Relaxed point defects in Nb3Zr2Hf3N8 (Im-3m)

Each is one defect in a periodic cell, named by the atoms that it adds and removes. Nearby atoms may have rearranged, and its site needn't be the most stable one. Unless it was free, the lattice is the bulk crystal's, which may come from another functional.

One N vacancy (Hf12N31Nb12Zr8), relaxed in r2SCAN:
63
Lattice="0 0 -9.0024 0 9.0024 0 9.0024 0 0" pbc="T T T"
Nb 0 0 -6.875
Hf 4.501 0 -6.753
N 4.501 2.217 -6.785
Hf 0 4.501 -6.753
N 2.217 4.501 -6.785
N 6.785 4.501 -6.785
N 4.501 6.785 -6.785
N 2.277 0 -6.726
N 6.726 0 -6.726
N 0 2.277 -6.726
Zr 2.256 2.256 -6.747
Zr 6.747 2.256 -6.747
Nb 4.501 4.501 -6.726
N 0 6.726 -6.726
Zr 2.256 6.747 -6.747
Zr 6.747 6.747 -6.747
N 0 0 -4.501
Hf 2.25 0 -4.501
N 4.501 0 -4.501
Hf 6.753 0 -4.501
Hf 0 2.25 -4.501
N 2.217 2.217 -4.501
N 6.785 2.217 -4.501
Nb 4.501 2.276 -4.501
N 0 4.501 -4.501
Nb 2.276 4.501 -4.501
N 4.501 4.501 -4.501
Nb 6.726 4.501 -4.501
Nb 4.501 6.726 -4.501
Hf 0 6.753 -4.501
N 2.217 6.785 -4.501
N 6.785 6.785 -4.501
N 2.277 0 -2.277
N 6.726 0 -2.277
N 0 2.277 -2.277
Zr 2.256 2.256 -2.256
Zr 6.747 2.256 -2.256
Nb 4.501 4.501 -2.276
N 0 6.726 -2.277
Zr 2.256 6.747 -2.256
Zr 6.747 6.747 -2.256
Hf 4.501 0 -2.25
N 4.501 2.217 -2.217
Hf 0 4.501 -2.25
N 2.217 4.501 -2.217
N 6.785 4.501 -2.217
N 4.501 6.785 -2.217
Nb 0 0 -2.127
Nb 2.127 0 0
N 4.501 0 0
Nb 6.875 0 0
Nb 0 2.127 0
Hf 4.501 2.25 0
N 2.277 2.277 0
N 6.726 2.277 0
N 0 4.501 0
Hf 2.25 4.501 0
N 4.501 4.501 0
Hf 6.753 4.501 0
N 2.277 6.726 0
N 6.726 6.726 0
Hf 4.501 6.753 0
Nb 0 6.875 0
